Relaxed surfaces of AuPt3 (P4/mmm)

Miller indices refer to the conventional cell with roughly a = 2.8 Å, c = 24.1 Å. A slab's termination, or an adsorbate's site, needn't be the most stable one. Unless it was free, the lattice is the bulk crystal's, which may come from another functional.

A (001) slab (3 Au and 9 Pt atoms, net moment 2.3 μB), relaxed in r2SCAN with the first 7 atoms held:
12
Lattice="2.8073 0 0 0 2.8073 0 0 0 36.1516" pbc="T T F"
Pt 0 0 13.086
Pt 1.404 1.404 15.031
Pt 0 0 16.985
Pt 1.404 1.404 18.938
Pt 0 0 20.883
Pt 1.404 1.404 22.825
Pt 0 0 24.774
Au 1.404 1.404 7.143
Pt 0 0 9.211
Pt 1.404 1.404 11.151
Au 1.404 1.404 26.862
Au 0 0 29.021

A (001) slab with H added as an adsorbate (15 Au, 1 H and 45 Pt atoms, net moment 10.1 μB), relaxed in r2SCAN with the first 30 atoms held:
61
Lattice="2.8073 5.6146 0 -5.6146 2.8073 0 0 0 36.1516" pbc="T T F"
Au 0 0 5.881
Au -2.807 2.807 5.881
Au 0 2.807 5.881
Au -2.807 5.615 5.881
Au 0 5.615 5.881
Au -1.404 1.404 8.041
Au -4.211 4.211 8.041
Au -1.404 4.211 8.041
Au 1.404 4.211 8.041
Au -1.404 7.018 8.041
Pt 0 0 10.128
Pt -2.807 2.807 10.128
Pt 0 2.807 10.128
Pt -2.807 5.615 10.128
Pt 0 5.615 10.128
Pt -1.404 1.404 12.077
Pt -4.211 4.211 12.077
Pt -1.404 4.211 12.077
Pt 1.404 4.211 12.077
Pt -1.404 7.018 12.077
Pt 0 0 14.019
Pt -2.807 2.807 14.019
Pt 0 2.807 14.019
Pt -2.807 5.615 14.019
Pt 0 5.615 14.019
Pt -1.404 1.404 15.964
Pt -4.211 4.211 15.964
Pt -1.404 4.211 15.964
Pt 1.404 4.211 15.964
Pt -1.404 7.018 15.964
Pt 0 0 17.917
Pt -2.808 2.808 17.92
Pt -0.001 2.808 17.918
Pt -2.807 5.614 17.918
Pt 0 5.614 17.92
Pt -1.408 1.402 19.87
Pt -4.213 4.214 19.875
Pt -1.404 4.211 19.879
Pt 1.406 4.207 19.875
Pt -1.399 7.02 19.87
Pt 0 0 21.814
Pt -2.814 2.81 21.827
Pt -0.006 2.801 21.82
Pt -2.801 5.621 21.82
Pt 0.007 5.612 21.827
Pt -1.41 1.393 23.768
Pt -4.221 4.21 23.761
Pt -1.404 4.211 23.757
Pt 1.413 4.212 23.761
Pt -1.397 7.029 23.768
Pt 0 0 25.748
Pt -2.82 2.822 25.717
Pt 0.002 2.8 25.688
Pt -2.809 5.622 25.688
Pt 0.013 5.6 25.717
Au -1.416 1.414 27.775
Au -4.218 4.185 27.835
Au -1.404 4.211 27.757
Au 1.411 4.237 27.835
Au -1.391 7.008 27.775
H 1.404 2.807 28.857

A (001) slab with H added as an adsorbate (15 Au, 1 H and 45 Pt atoms, net moment 10.3 μB), relaxed in r2SCAN with the first 30 atoms held:
61
Lattice="2.8073 5.6146 0 -5.6146 2.8073 0 0 0 36.1516" pbc="T T F"
Au -1.404 1.404 5.887
Au -4.211 4.211 5.887
Au -1.404 4.211 5.887
Au 1.404 4.211 5.887
Au -1.404 7.018 5.887
Pt 0 0 7.954
Pt -2.807 2.807 7.954
Pt 0 2.807 7.954
Pt -2.807 5.615 7.954
Pt 0 5.615 7.954
Pt -1.404 1.404 9.894
Pt -4.211 4.211 9.894
Pt -1.404 4.211 9.894
Pt 1.404 4.211 9.894
Pt -1.404 7.018 9.894
Pt 0 0 11.836
Pt -2.807 2.807 11.836
Pt 0 2.807 11.836
Pt -2.807 5.615 11.836
Pt 0 5.615 11.836
Pt -1.404 1.404 13.781
Pt -4.211 4.211 13.781
Pt -1.404 4.211 13.781
Pt 1.404 4.211 13.781
Pt -1.404 7.018 13.781
Pt 0 0 15.735
Pt -2.807 2.807 15.735
Pt 0 2.807 15.735
Pt -2.807 5.615 15.735
Pt 0 5.615 15.735
Pt -1.404 1.401 17.694
Pt -4.211 4.213 17.694
Pt -1.405 4.206 17.692
Pt 1.404 4.211 17.691
Pt -1.403 7.023 17.692
Pt -2.807 2.807 19.645
Pt 0.005 2.807 19.642
Pt -2.801 5.616 19.638
Pt -0.006 5.613 19.638
Pt 2.802 5.615 19.642
Pt -1.4 1.398 21.592
Pt -4.215 4.216 21.592
Pt -1.402 4.205 21.587
Pt 1.404 4.211 21.593
Pt -1.405 7.024 21.587
Pt -2.807 2.807 23.526
Pt 0.007 2.821 23.548
Pt -2.8 5.613 23.542
Pt -0.007 5.616 23.542
Pt 2.8 5.601 23.548
Au -1.399 1.406 25.605
Au -4.216 4.209 25.605
Au -1.399 4.2 25.636
Au -1.408 7.029 25.636
Au 1.404 4.211 25.663
Au -2.807 2.807 27.771
Au -2.797 5.613 27.771
Au -0.01 5.617 27.771
Au 0.007 2.857 27.894
Au -2.814 8.373 27.894
H 0 1.404 28.869

A (001) slab with S added as an adsorbate (15 Au, 45 Pt and 1 S atoms, net moment 9.6 μB), relaxed in r2SCAN with the first 30 atoms held:
61
Lattice="2.8073 5.6146 0 -5.6146 2.8073 0 0 0 36.1516" pbc="T T F"
Au 0 0 5.881
Au -2.807 2.807 5.881
Au 0 2.807 5.881
Au -2.807 5.615 5.881
Au 0 5.615 5.881
Au -1.404 1.404 8.041
Au -4.211 4.211 8.041
Au -1.404 4.211 8.041
Au 1.404 4.211 8.041
Au -1.404 7.018 8.041
Pt 0 0 10.128
Pt -2.807 2.807 10.128
Pt 0 2.807 10.128
Pt -2.807 5.615 10.128
Pt 0 5.615 10.128
Pt -1.404 1.404 12.077
Pt -4.211 4.211 12.077
Pt -1.404 4.211 12.077
Pt 1.404 4.211 12.077
Pt -1.404 7.018 12.077
Pt 0 0 14.019
Pt -2.807 2.807 14.019
Pt 0 2.807 14.019
Pt -2.807 5.615 14.019
Pt 0 5.615 14.019
Pt -1.404 1.404 15.964
Pt -4.211 4.211 15.964
Pt -1.404 4.211 15.964
Pt 1.404 4.211 15.964
Pt -1.404 7.018 15.964
Pt 0 0 17.922
Pt -2.81 2.806 17.917
Pt 0.002 2.804 17.917
Pt -2.809 5.617 17.917
Pt 0.003 5.616 17.917
Pt -1.401 1.403 19.877
Pt -4.212 4.208 19.877
Pt -1.404 4.211 19.85
Pt 1.405 4.214 19.877
Pt -1.407 7.019 19.877
Pt 0 0 21.835
Pt -2.795 2.803 21.815
Pt 0.005 2.82 21.815
Pt -2.812 5.602 21.815
Pt -0.012 5.619 21.815
Pt -1.398 1.425 23.759
Pt -4.19 4.206 23.759
Pt -1.404 4.211 23.771
Pt 1.383 4.216 23.759
Pt -1.409 6.997 23.759
Pt 0 0 25.633
Pt -2.786 2.784 25.73
Pt 0.023 2.829 25.73
Pt -2.831 5.593 25.73
Pt -0.022 5.638 25.73
Au -1.417 1.453 27.805
Au -4.161 4.224 27.805
Au -1.404 4.211 27.786
Au 1.354 4.198 27.805
Au -1.39 6.968 27.805
S 0 0 29.256

A (001) slab with S added as an adsorbate (15 Au, 45 Pt and 1 S atoms, net moment 9.9 μB), relaxed in r2SCAN with the first 30 atoms held:
61
Lattice="2.8073 5.6146 0 -5.6146 2.8073 0 0 0 36.1516" pbc="T T F"
Au -1.404 1.404 5.887
Au -4.211 4.211 5.887
Au -1.404 4.211 5.887
Au 1.404 4.211 5.887
Au -1.404 7.018 5.887
Pt 0 0 7.954
Pt -2.807 2.807 7.954
Pt 0 2.807 7.954
Pt -2.807 5.615 7.954
Pt 0 5.615 7.954
Pt -1.404 1.404 9.894
Pt -4.211 4.211 9.894
Pt -1.404 4.211 9.894
Pt 1.404 4.211 9.894
Pt -1.404 7.018 9.894
Pt 0 0 11.836
Pt -2.807 2.807 11.836
Pt 0 2.807 11.836
Pt -2.807 5.615 11.836
Pt 0 5.615 11.836
Pt -1.404 1.404 13.781
Pt -4.211 4.211 13.781
Pt -1.404 4.211 13.781
Pt 1.404 4.211 13.781
Pt -1.404 7.018 13.781
Pt 0 0 15.735
Pt -2.807 2.807 15.735
Pt 0 2.807 15.735
Pt -2.807 5.615 15.735
Pt 0 5.615 15.735
Pt -1.404 1.404 17.693
Pt -4.212 4.209 17.688
Pt -1.402 4.21 17.688
Pt 1.402 4.212 17.688
Pt -1.402 7.02 17.688
Pt -2.804 2.812 19.637
Pt 0.005 2.804 19.637
Pt -2.807 5.615 19.626
Pt -0.005 5.618 19.637
Pt 2.804 5.61 19.637
Pt -1.404 1.404 21.587
Pt -4.209 4.205 21.577
Pt -1.398 4.213 21.577
Pt 1.398 4.209 21.577
Pt -1.406 7.024 21.577
Pt -2.804 2.829 23.527
Pt 0.022 2.804 23.527
Pt -2.807 5.615 23.528
Pt -0.022 5.618 23.527
Pt -2.81 8.4 23.527
Au -1.404 1.404 25.542
Au -4.211 4.195 25.634
Au -1.388 4.211 25.634
Au 1.388 4.211 25.634
Au -1.404 7.034 25.634
Au -2.807 5.615 27.727
Au 0.053 2.836 27.834
Au -2.836 2.861 27.834
Au -0.053 5.586 27.834
Au -2.779 8.369 27.834
S -1.404 1.404 29.26
